Relaxed surfaces of SrNi4Zn8 (I4/mmm)

Miller indices refer to the conventional cell with roughly a = 8.7 Å, c = 5.1 Å. A slab's termination, or an adsorbate's site, needn't be the most stable one. Unless it was free, the lattice is the bulk crystal's, which may come from another functional.

A (110) slab (8 Ni, 2 Sr and 16 Zn atoms), relaxed in RPBE with the first 13 atoms held:
26
Lattice="5.1464 0 0 2.5732 6.2373 0 0 0 26.4283" pbc="T T F"
Sr 0 0 6.054
Ni 1.287 3.119 6.752
Ni 3.86 3.119 6.752
Zn 2.573 1.348 7.839
Zn 5.146 4.89 7.839
Zn 5.146 1.992 8.566
Zn 2.573 4.245 8.566
Ni 1.287 0 9.569
Ni 3.86 0 9.569
Zn 2.573 2.14 10.548
Zn 5.146 4.098 10.548
Zn 5.146 1.446 11.241
Zn 2.573 4.791 11.241
Sr 2.573 0 12.678
Ni 1.287 3.119 12.668
Ni 3.86 3.119 12.668
Zn 5.146 1.44 14.124
Zn 2.573 4.797 14.124
Zn 2.573 2.164 14.752
Zn 5.146 4.074 14.752
Ni 1.281 0 15.809
Ni 3.865 0 15.809
Zn 5.146 1.899 16.96
Zn 2.573 4.339 16.96
Zn 2.573 1.538 17.327
Zn 5.146 4.7 17.327

A (110) slab (8 Ni, 2 Sr and 16 Zn atoms), relaxed in RPBE with the first 13 atoms held:
26
Lattice="5.1464 0 0 2.5732 6.2373 0 0 0 26.4283" pbc="T T F"
Zn 2.573 1.536 6.593
Zn 5.146 4.701 6.593
Zn 5.146 1.903 6.956
Zn 2.573 4.334 6.956
Ni 1.278 0 8.11
Ni 3.868 0 8.11
Zn 2.573 2.157 9.166
Zn 5.146 4.081 9.166
Zn 5.146 1.446 9.795
Zn 2.573 4.791 9.795
Sr 2.573 0 11.241
Ni 1.287 3.119 11.241
Ni 3.86 3.119 11.241
Zn 5.146 1.452 12.661
Zn 2.573 4.785 12.661
Zn 2.573 2.145 13.386
Zn 5.146 4.092 13.386
Ni 1.293 0 14.302
Ni 3.854 0 14.302
Zn 5.146 1.978 15.337
Zn 2.573 4.26 15.337
Zn 2.573 1.341 16.062
Zn 5.146 4.896 16.062
Ni 1.287 3.119 17.142
Ni 3.86 3.119 17.142
Sr 0 0 17.862

A (110) slab with H added as an adsorbate (1 H, 16 Ni, 4 Sr and 32 Zn atoms), relaxed in RPBE with the first 26 atoms held:
53
Lattice="2.5732 6.2373 0 -7.7196 6.2373 0 0 0 26.4283" pbc="T T F"
Zn -5.146 4.701 6.593
Zn 0 4.701 6.593
Zn -5.146 7.773 6.593
Zn 0 7.773 6.593
Zn 0 1.903 6.956
Zn -2.573 4.334 6.956
Zn -2.573 8.141 6.956
Zn -5.146 10.571 6.956
Ni -6.441 6.237 8.11
Ni -3.852 6.237 8.11
Ni -1.295 6.237 8.11
Ni 1.295 6.237 8.11
Zn -2.573 2.157 9.166
Zn 0 4.081 9.166
Zn -5.146 8.394 9.166
Zn -2.573 10.318 9.166
Zn 0 1.446 9.795
Zn -2.573 4.791 9.795
Zn -2.573 7.684 9.795
Zn -5.146 11.028 9.795
Ni -3.86 3.119 11.241
Ni -1.287 3.119 11.241
Ni 1.287 3.119 11.241
Sr -5.146 6.237 11.241
Sr 0 6.237 11.241
Ni -3.86 9.356 11.241
Zn -0.001 1.461 12.683
Zn -2.573 4.782 12.664
Zn -2.574 7.706 12.683
Zn -5.145 11.021 12.663
Zn -2.567 2.139 13.4
Zn -0.012 4.094 13.39
Zn -5.145 8.381 13.39
Zn -2.571 10.334 13.399
Ni -6.427 6.23 14.318
Ni -3.869 6.238 14.305
Ni -1.283 6.238 14.299
Ni 1.285 6.231 14.313
Zn -2.579 4.27 15.339
Zn -5.142 10.471 15.326
Zn 0.026 1.958 15.384
Zn -2.6 8.199 15.381
Zn -5.14 4.903 16.082
Zn -0.005 4.886 16.054
Zn -5.148 7.592 16.075
Zn -0.002 7.564 16.061
Ni -1.29 3.112 17.121
Ni -1.287 9.345 17.125
Ni 1.279 3.152 17.227
Ni -3.852 9.386 17.23
Sr -2.547 6.206 17.887
Sr 2.549 6.177 17.88
H -5.148 9.708 18.198

A (110) slab with H added as an adsorbate (1 H, 16 Ni, 4 Sr and 32 Zn atoms), relaxed in RPBE with the first 26 atoms held:
53
Lattice="2.5732 6.2373 0 -7.7196 6.2373 0 0 0 26.4283" pbc="T T F"
Zn -5.146 4.701 6.593
Zn 0 4.701 6.593
Zn -5.146 7.773 6.593
Zn 0 7.773 6.593
Zn 0 1.903 6.956
Zn -2.573 4.334 6.956
Zn -2.573 8.141 6.956
Zn -5.146 10.571 6.956
Ni -6.441 6.237 8.11
Ni -3.852 6.237 8.11
Ni -1.295 6.237 8.11
Ni 1.295 6.237 8.11
Zn -2.573 2.157 9.166
Zn 0 4.081 9.166
Zn -5.146 8.394 9.166
Zn -2.573 10.318 9.166
Zn 0 1.446 9.795
Zn -2.573 4.791 9.795
Zn -2.573 7.684 9.795
Zn -5.146 11.028 9.795
Ni -3.86 3.119 11.241
Ni -1.287 3.119 11.241
Ni 1.287 3.119 11.241
Sr -5.146 6.237 11.241
Sr 0 6.237 11.241
Ni -3.86 9.356 11.241
Zn -0.01 1.456 12.679
Zn -2.563 4.781 12.679
Zn -2.567 7.688 12.659
Zn -5.152 11.025 12.659
Zn -2.573 2.147 13.409
Zn 0 4.09 13.409
Zn -5.152 8.381 13.364
Zn -2.568 10.331 13.364
Ni -6.433 6.231 14.303
Ni -3.859 6.244 14.303
Ni -1.277 6.249 14.317
Ni 1.277 6.226 14.317
Zn -2.571 8.251 15.32
Zn -5.148 10.461 15.32
Zn -0.014 1.941 15.386
Zn -2.559 4.297 15.386
Zn -5.138 4.877 16.021
Zn -5.155 7.597 16.021
Zn 0 4.9 16.094
Zn 0 7.575 16.094
Ni -3.848 3.136 17.162
Ni -1.287 3.119 17.158
Ni 1.274 3.102 17.162
Ni -3.86 9.356 17.218
Sr -2.63 6.394 17.897
Sr -5.089 12.318 17.897
H -3.86 9.356 18.748

A (110) slab with CO added as an adsorbate (1 C, 16 Ni, 1 O, 4 Sr and 32 Zn atoms), relaxed in RPBE with the first 26 atoms held:
54
Lattice="2.5732 6.2373 0 -7.7196 6.2373 0 0 0 26.4283" pbc="T T F"
Zn -5.146 4.701 6.593
Zn 0 4.701 6.593
Zn -5.146 7.773 6.593
Zn 0 7.773 6.593
Zn 0 1.903 6.956
Zn -2.573 4.334 6.956
Zn -2.573 8.141 6.956
Zn -5.146 10.571 6.956
Ni -6.441 6.237 8.11
Ni -3.852 6.237 8.11
Ni -1.295 6.237 8.11
Ni 1.295 6.237 8.11
Zn -2.573 2.157 9.166
Zn 0 4.081 9.166
Zn -5.146 8.394 9.166
Zn -2.573 10.318 9.166
Zn 0 1.446 9.795
Zn -2.573 4.791 9.795
Zn -2.573 7.684 9.795
Zn -5.146 11.028 9.795
Ni -3.86 3.119 11.241
Ni -1.287 3.119 11.241
Ni 1.287 3.119 11.241
Sr -5.146 6.237 11.241
Sr 0 6.237 11.241
Ni -3.86 9.356 11.241
Zn 0.007 1.444 12.664
Zn -2.582 4.78 12.675
Zn -2.583 7.71 12.68
Zn -5.136 11.003 12.689
Zn -0.004 4.057 13.313
Zn -2.576 2.157 13.366
Zn -5.138 8.376 13.422
Zn -2.571 10.339 13.425
Ni -6.417 6.236 14.32
Ni -3.876 6.243 14.317
Ni 1.293 6.248 14.285
Ni -1.29 6.256 14.285
Zn 0.028 1.914 15.419
Zn -2.601 4.323 15.388
Zn -2.598 8.152 15.418
Zn -5.114 10.548 15.409
Zn 0.001 4.817 15.821
Zn 0.025 7.633 15.983
Zn -5.142 4.928 16.14
Zn -5.17 7.569 16.135
Ni -3.841 3.111 17.143
Ni -3.866 9.362 17.166
Ni -1.297 3.205 17.266
Ni 1.29 3.211 17.279
Sr -2.29 6.197 18.034
Sr 2.274 6.18 18.051
C -0.009 4.156 18.205
O -0.012 5.16 19.003

A (110) slab with CO added as an adsorbate (1 C, 16 Ni, 1 O, 4 Sr and 32 Zn atoms), relaxed in RPBE with the first 26 atoms held:
54
Lattice="2.5732 6.2373 0 -7.7196 6.2373 0 0 0 26.4283" pbc="T T F"
Zn -5.146 4.701 6.593
Zn 0 4.701 6.593
Zn -5.146 7.773 6.593
Zn 0 7.773 6.593
Zn 0 1.903 6.956
Zn -2.573 4.334 6.956
Zn -2.573 8.141 6.956
Zn -5.146 10.571 6.956
Ni -6.441 6.237 8.11
Ni -3.852 6.237 8.11
Ni -1.295 6.237 8.11
Ni 1.295 6.237 8.11
Zn -2.573 2.157 9.166
Zn 0 4.081 9.166
Zn -5.146 8.394 9.166
Zn -2.573 10.318 9.166
Zn 0 1.446 9.795
Zn -2.573 4.791 9.795
Zn -2.573 7.684 9.795
Zn -5.146 11.028 9.795
Ni -3.86 3.119 11.241
Ni -1.287 3.119 11.241
Ni 1.287 3.119 11.241
Sr -5.146 6.237 11.241
Sr 0 6.237 11.241
Ni -3.86 9.356 11.241
Zn 0 1.458 12.66
Zn -2.572 4.775 12.669
Zn -2.574 7.687 12.659
Zn -5.147 11.012 12.68
Zn -2.562 2.142 13.395
Zn -0.004 4.095 13.397
Zn -5.146 8.384 13.402
Zn -2.577 10.315 13.385
Ni -6.419 6.25 14.297
Ni -3.872 6.242 14.295
Ni -1.28 6.233 14.296
Ni 1.279 6.245 14.3
Zn 0.011 1.959 15.337
Zn -2.599 4.285 15.356
Zn -2.579 8.17 15.355
Zn -5.121 10.537 15.372
Zn -5.141 4.89 16.026
Zn 0 4.908 16.055
Zn -5.125 7.573 16.101
Zn -0.025 7.574 16.071
Ni -1.296 3.118 17.102
Ni -6.421 9.373 17.115
Ni -1.302 9.334 17.285
Ni -3.847 9.355 17.294
Sr -0.023 0.039 17.896
Sr -2.541 6.071 18.007
C -2.575 8.846 18.537
O -2.573 8.197 19.585

A (110) slab (16 Ni, 4 Sr and 32 Zn atoms), relaxed in RPBE with the first 26 atoms held:
52
Lattice="2.5732 6.2373 0 -7.7196 6.2373 0 0 0 26.4283" pbc="T T F"
Zn -5.146 4.701 6.593
Zn 0 4.701 6.593
Zn -5.146 7.773 6.593
Zn 0 7.773 6.593
Zn 0 1.903 6.956
Zn -2.573 4.334 6.956
Zn -2.573 8.141 6.956
Zn -5.146 10.571 6.956
Ni -6.441 6.237 8.11
Ni -3.852 6.237 8.11
Ni -1.295 6.237 8.11
Ni 1.295 6.237 8.11
Zn -2.573 2.157 9.166
Zn 0 4.081 9.166
Zn -5.146 8.394 9.166
Zn -2.573 10.318 9.166
Zn 0 1.446 9.795
Zn -2.573 4.791 9.795
Zn -2.573 7.684 9.795
Zn -5.146 11.028 9.795
Ni -3.86 3.119 11.241
Ni -1.287 3.119 11.241
Ni 1.287 3.119 11.241
Sr -5.146 6.237 11.241
Sr 0 6.237 11.241
Ni -3.86 9.356 11.241
Zn -0.001 1.457 12.674
Zn -2.573 4.78 12.675
Zn -2.574 7.696 12.676
Zn -5.146 11.017 12.676
Zn -2.57 2.143 13.398
Zn -0.004 4.097 13.4
Zn -5.143 8.38 13.398
Zn -2.577 10.334 13.399
Ni -6.427 6.238 14.313
Ni -3.867 6.239 14.313
Ni -1.282 6.237 14.314
Ni 1.281 6.238 14.315
Zn 0.004 1.968 15.356
Zn -2.58 4.269 15.36
Zn -2.575 8.205 15.365
Zn -5.144 10.506 15.364
Zn -5.145 4.902 16.087
Zn 0 4.895 16.075
Zn -5.148 7.575 16.083
Zn -0.003 7.578 16.076
Ni -1.288 3.117 17.154
Ni 1.284 3.118 17.159
Ni -3.86 9.356 17.158
Ni -1.287 9.355 17.159
Sr -2.553 6.237 17.893
Sr 2.55 6.242 17.892
